Relaxed structures: amorphous Fe70P17C7B6

A learned potential made each cell by melting and quenching, and DFT then relaxed it at 0 K.

A cell of the glass, with its volume free (B6C7Fe68P16), relaxed in r2SCAN:
97
Lattice="10.1964 0 0 0 10.1964 0 0 0 10.1964" pbc="T T T"
Fe 3.063 5.516 0.167
P 9.608 5.721 0.224
Fe 6.503 9.302 0.223
Fe 8.731 3.664 0.382
Fe 5.099 6.981 0.364
C 1.743 0.281 0.477
Fe 10.016 9.654 0.46
Fe 4.975 3.9 0.614
Fe 7.076 5.472 0.584
Fe 8.551 7.66 0.591
Fe 2.535 8.507 0.564
P 6.858 2.529 0.688
P 4.397 0.028 0.751
Fe 0.967 4.215 0.895
C 10.114 2.646 1.144
Fe 8.716 1.386 1.509
Fe 0.829 6.919 1.698
C 2.146 5.421 1.798
B 1.506 9.801 1.849
Fe 1.421 1.664 1.933
P 8.133 9.458 1.953
Fe 6.733 7.512 2.146
Fe 3.113 3.71 2.164
Fe 6.316 0.588 2.308
Fe 8.777 5.508 2.455
Fe 4.633 8.863 2.452
Fe 4.1 1.543 2.605
Fe 3.671 6.465 2.627
Fe 5.809 5.252 2.728
Fe 7.292 3.296 2.836
Fe 9.917 3.16 2.941
P 2.334 8.332 2.897
Fe 10.103 0.022 3.104
Fe 1.275 4.924 3.375
Fe 8.915 7.971 3.361
B 5.456 7.224 3.709
Fe 2.449 0.205 3.827
C 0.68 1.628 3.818
Fe 4.804 3.359 4.023
B 4.773 0.061 4.068
B 3.243 4.721 4.057
Fe 2.154 2.784 4.297
P 10.119 6.402 4.274
Fe 6.662 9.091 4.263
Fe 8.832 1.671 4.431
Fe 7.427 6.255 4.417
Fe 6.223 1.433 4.586
Fe 3.891 8.389 4.686
Fe 1.029 8.345 4.766
Fe 9.415 4.383 4.878
Fe 4.817 5.695 4.979
P 9.183 9.428 5.022
Fe 2.319 6.334 5.132
Fe 7.099 3.819 5.224
Fe 3.812 1.43 5.486
Fe 0.728 0.798 5.643
P 5.879 7.528 5.787
C 7.585 2.058 5.885
Fe 3.136 4.139 6.081
P 0.913 4.066 6.314
Fe 8.012 7.961 6.347
Fe 5.295 9.711 6.292
Fe 7.968 0.328 6.5
Fe 2.667 9.566 6.496
P 5.286 4.043 6.592
Fe 0.057 6.376 6.617
B 1.805 7.672 6.729
Fe 9.203 2.629 6.873
P 8.496 4.843 6.908
Fe 3.937 7.32 6.925
Fe 6.488 5.781 7.034
Fe 0.182 8.941 6.97
Fe 6.072 1.988 7.061
Fe 1.799 2.167 7.374
Fe 2.159 5.701 7.711
P 3.819 0.993 7.794
C 9.344 7.629 7.765
P 9.928 0.671 7.91
Fe 4.056 3.149 8.236
P 6.507 10.159 8.224
Fe 6.21 7.837 8.411
Fe 0.158 4.52 8.513
Fe 4.558 5.484 8.499
Fe 8.353 6.287 8.642
B 8.72 3.335 8.662
Fe 8.492 9.053 8.709
Fe 6.651 3.879 8.827
Fe 4.269 9.272 8.842
Fe 1.651 9.924 8.803
C 6.378 5.958 9.02
P 3.11 7.356 8.995
Fe 8.091 1.412 9.105
P 2.143 3.732 9.24
Fe 0.597 7.455 9.151
Fe 5.435 1.456 9.559
Fe 0.355 2.11 9.554
Fe 2.984 1.754 10.14

A cell of the glass, with its volume free (B6C7Fe72P18), relaxed in r2SCAN:
103
Lattice="10.385 0 0 0 10.385 0 0 0 10.385" pbc="T T T"
Fe 9.278 1.102 0.018
Fe 3.807 5.119 0.029
Fe 8.41 6.409 0.041
B 9.469 4.664 0.37
P 0.735 9.969 0.448
Fe 1.315 4.648 0.62
P 4.754 7.156 0.84
P 5.866 3.628 0.921
Fe 0.698 7.607 1.056
Fe 4.91 9.473 1.193
Fe 3.653 3.076 1.254
Fe 7.515 9.864 1.311
Fe 1.437 1.532 1.475
Fe 9.714 3.119 1.61
P 8.954 7.857 1.725
Fe 7.703 4.693 1.813
Fe 6.813 7.149 1.876
P 3.584 0.856 1.959
P 8.235 1.55 2.064
Fe 10.088 5.715 2.056
Fe 2.503 6.341 2.139
Fe 2.378 9.119 2.062
Fe 5.903 1.527 2.218
Fe 9.836 10.02 2.314
Fe 4.96 5.385 2.396
Fe 1.566 3.633 2.701
P 6.179 9.758 3.141
Fe 4.585 7.791 3.184
Fe 3.706 2.478 3.592
Fe 0.244 7.909 3.571
Fe 10.202 1.747 3.667
B 1.811 1.803 3.704
Fe 7.859 3.062 3.711
P 9.871 4.058 3.658
Fe 8.113 8.395 3.679
P 5.742 3.767 3.853
P 3.226 4.82 3.862
Fe 4.069 10.185 3.924
Fe 1.373 10.179 3.957
Fe 8.053 0.449 4.065
Fe 1.083 5.661 4.082
Fe 8.598 5.817 4.124
P 6.603 6.722 4.103
Fe 2.575 7.89 4.52
Fe 5.844 1.508 4.716
Fe 1.325 3.386 5.112
Fe 4.769 6.102 5.14
Fe 6.302 8.822 5.177
B 1.002 7.037 5.53
B 2.895 9.713 5.529
P 8.868 9.411 5.593
Fe 2.289 1.24 5.719
Fe 4.24 3.362 5.714
P 7.769 2.143 5.794
Fe 6.747 4.592 5.849
Fe 9.93 1.017 5.937
Fe 9.267 3.702 5.918
Fe 9.374 7.332 5.946
Fe 2.607 5.455 5.954
C 8.563 5.553 5.979
Fe 0.968 9.094 6.238
Fe 4.18 8.419 6.375
Fe 4.667 0.469 6.471
C 2.506 3.706 6.746
Fe 0.208 5.433 6.72
Fe 7.329 0.193 6.786
C 3.9 6.612 6.916
C 5.923 9.06 7.014
C 1.089 0.719 7.214
Fe 6.035 2.531 7.243
Fe 0.774 2.751 7.347
Fe 5.916 6.866 7.397
Fe 1.956 7.134 7.46
Fe 4.434 4.848 7.629
Fe 7.776 8.425 7.725
Fe 2.734 10.029 7.738
Fe 3.349 2.308 7.823
Fe 8.165 5.589 7.795
B 6.444 4.443 8
Fe 9.843 10.184 8.027
Fe 8.672 2.032 8.131
B 9.578 4.044 8.069
P 10.023 7.753 8.064
C 4.989 1.361 8.437
Fe 2.097 4.658 8.439
Fe 5.495 9.867 8.651
C 7.31 6.907 8.849
Fe 3.991 7.152 8.891
Fe 1.257 1.024 9.153
Fe 10.362 5.799 9.195
P 7.744 10.226 9.16
Fe 5.094 3.251 9.269
Fe 1.499 8.636 9.274
Fe 0.056 3.123 9.657
Fe 7.865 3.789 9.665
P 3.623 9.226 9.735
P 2.399 2.895 9.841
Fe 6.103 5.647 9.759
P 2.047 6.543 9.946
Fe 3.907 1.072 10.057
Fe 6.636 8.196 10.06
Fe 9.301 8.819 10.053
Fe 6.487 1.448 10.164

A cell of the glass, with its volume free (B6C7Fe68P16), relaxed in r2SCAN:
97
Lattice="10.2246 0 0 0 10.2246 0 0 0 10.2246" pbc="T T T"
C 5.445 4.57 0.024
C 0.03 4.067 0.335
Fe 8.443 4.95 0.346
Fe 10.01 6.909 0.539
Fe 1.788 8.601 0.56
Fe 9.257 2.45 0.663
Fe 1.85 4.596 0.655
P 9.556 9.112 0.84
Fe 3.98 3.428 0.876
C 3.741 1.444 0.991
Fe 1.89 2.046 1.081
Fe 6.562 3.498 1.063
Fe 6.126 6.027 1.128
Fe 6.398 9.507 1.454
P 7.238 1.482 1.566
Fe 3.666 6.997 1.676
Fe 3.615 9.845 1.767
C 6.814 7.684 1.929
Fe 1.03 0.071 2.067
C 3.007 5.115 2.147
Fe 10.031 4.455 2.291
Fe 5.044 1.689 2.376
Fe 8.317 6.538 2.351
Fe 1.359 6.382 2.454
Fe 8.819 0.262 2.772
P 0.342 2.054 2.751
Fe 4.717 4.427 2.913
P 6.99 4.708 2.887
Fe 10.011 8.264 2.943
Fe 2.093 3.723 3.031
P 2.12 8.454 3.001
Fe 8.338 2.776 3.088
Fe 5.533 6.779 3.397
P 5.27 9.899 3.409
C 9.915 6.221 3.455
Fe 7.145 8.569 3.676
Fe 3.22 5.961 4.015
Fe 6.816 1.155 4.19
Fe 3.916 8.465 4.178
P 5.058 2.744 4.302
Fe 8.68 4.926 4.364
Fe 0.563 0.248 4.624
Fe 0.2 2.95 4.73
B 8.884 1.449 4.761
Fe 0.904 5.287 4.78
Fe 8.998 7.264 4.889
Fe 3.942 0.806 5.166
Fe 3.191 3.531 5.187
Fe 5.8 4.854 5.191
Fe 8.624 9.692 5.257
P 6.643 7.212 5.5
P 1.86 1.809 5.692
Fe 7.932 3.059 5.7
Fe 1.966 7.552 5.727
Fe 6.162 9.693 5.822
B 2.697 5.425 5.908
Fe 4.382 6.861 6.049
B 7.678 1.043 6.186
B 9.633 4.227 6.159
Fe 5.632 2.099 6.345
P 0.029 8.659 6.355
P 3.777 9.096 6.371
Fe 7.843 5.516 6.559
Fe 10.16 6.184 6.812
Fe 9.826 1.812 6.858
Fe 1.38 3.953 6.938
Fe 4.222 4.606 7.146
Fe 8.095 7.865 7.241
Fe 1.717 10.197 7.184
P 6.548 3.885 7.365
Fe 3.172 2.095 7.525
Fe 5.749 8.128 7.576
Fe 2.375 6.165 7.755
Fe 8.819 10.066 7.776
Fe 4.759 0.303 7.918
B 4.592 6.58 8.127
Fe 7.203 1.726 8.183
Fe 8.874 3.782 8.212
Fe 3.198 8.303 8.395
Fe 0.406 8.067 8.533
P 8.735 6.318 8.708
Fe 5.057 3.111 8.898
P 2.772 3.902 8.922
Fe 6.444 5.648 8.887
B 9.153 1.672 8.951
Fe 0.439 5.195 9.024
C 1.776 9.454 8.986
P 6.625 9.62 8.989
Fe 0.806 2.676 9.149
Fe 0.401 0.361 9.646
Fe 3.006 0.598 9.589
Fe 4.012 5.662 9.7
P 1.986 6.616 9.95
Fe 4.968 8.062 10.008
Fe 8.152 0.309 10.195
Fe 5.441 1.091 10.218
Fe 7.612 7.748 10.215

A cell of the glass, with its volume free (B6C7Fe72P18), relaxed in r2SCAN:
103
Lattice="10.3963 0 0 0 10.3963 0 0 0 10.3963" pbc="T T T"
Fe 0.431 5.55 0.149
Fe 7.308 8.768 0.226
Fe 0.899 9.984 0.19
Fe 2.555 1.383 0.412
Fe 10.035 8.082 0.363
P 6.831 1.845 0.485
Fe 8.341 6.387 0.514
Fe 5.19 0.216 0.735
P 3.075 9.625 0.791
Fe 4.277 5.041 0.93
Fe 2.093 7.5 0.853
Fe 6.945 4.411 1.019
Fe 6.09 6.966 1.426
B 9.563 9.709 1.512
Fe 8.662 2.6 1.607
P 3.455 2.971 1.733
P 0.568 3.352 1.66
Fe 7.701 0.32 1.937
Fe 0.299 1.067 1.985
Fe 2.018 5.085 2.199
P 6.215 9.082 2.221
Fe 5.743 2.62 2.325
Fe 9.555 5.094 2.299
P 0.377 7.031 2.297
B 7.668 5.925 2.524
Fe 8.609 7.947 2.532
Fe 4.028 8.689 2.529
Fe 1.386 9.284 2.491
P 4.068 6.427 2.631
Fe 3.311 0.79 2.821
Fe 5.865 5.078 3.068
Fe 9.398 10.08 3.562
Fe 9.909 2.581 3.731
Fe 3.876 4.03 3.659
Fe 7.872 4.003 3.714
Fe 2.248 7.056 3.71
Fe 1.83 2.908 3.82
Fe 6.545 7.261 3.844
C 2.716 9.218 3.918
P 5.518 1.179 3.996
Fe 7.741 1.488 3.988
P 0.675 5.076 4.053
Fe 6.772 9.588 4.405
Fe 0.172 8.176 4.472
Fe 1.313 0.408 4.641
Fe 8.86 6.176 4.607
B 8.469 8.354 4.702
C 9.719 1.108 4.895
Fe 4.508 6.076 4.946
Fe 4.16 10.119 4.917
Fe 5.896 3.332 5.035
B 6.625 5.403 4.981
Fe 3.729 2.056 5.342
P 5.063 8.189 5.398
C 2.805 6.335 5.617
Fe 2.723 8.326 5.716
B 1.804 2.316 5.844
Fe 8.625 2.441 5.907
Fe 0.415 3.859 5.926
Fe 0.996 6.379 5.952
Fe 9.103 10.086 5.975
Fe 2.965 4.335 6.145
C 7.69 8.748 6.07
Fe 6.24 0.885 6.204
Fe 7.984 4.739 6.389
Fe 6.688 7.049 6.39
P 0.743 8.732 6.638
Fe 9.123 7.533 6.701
Fe 2.526 0.411 6.81
C 4.413 0.61 6.78
Fe 0.228 1.416 6.863
Fe 5.44 4.953 6.865
B 9.901 5.497 6.983
P 6.821 2.826 7.131
Fe 4.637 9.152 7.327
Fe 3.718 6.724 7.43
Fe 4.633 2.492 7.562
C 7.036 5.724 7.824
Fe 7.514 9.335 7.844
P 8.601 0.911 7.913
Fe 2.163 2.725 7.932
Fe 9.593 3.5 7.984
Fe 1.248 4.902 8.173
Fe 10.111 9.645 8.385
Fe 0.549 7.188 8.493
Fe 2.425 8.741 8.51
Fe 8.779 5.761 8.585
Fe 3.941 4.549 8.72
P 1.49 0.706 8.797
Fe 6.602 1.236 8.833
Fe 6.872 4.096 8.838
Fe 3.902 0.477 8.943
P 8.653 7.906 9.017
P 5.797 9.477 9.162
Fe 5.952 6.372 9.323
P 2.614 6.278 9.476
Fe 0.192 2.36 9.951
C 5.505 4.58 9.989
Fe 4.295 8.038 10.042
Fe 4.742 2.694 10.122
P 8.826 4.114 10.126
Fe 8.836 0.397 10.198
Fe 2.2 3.836 10.314
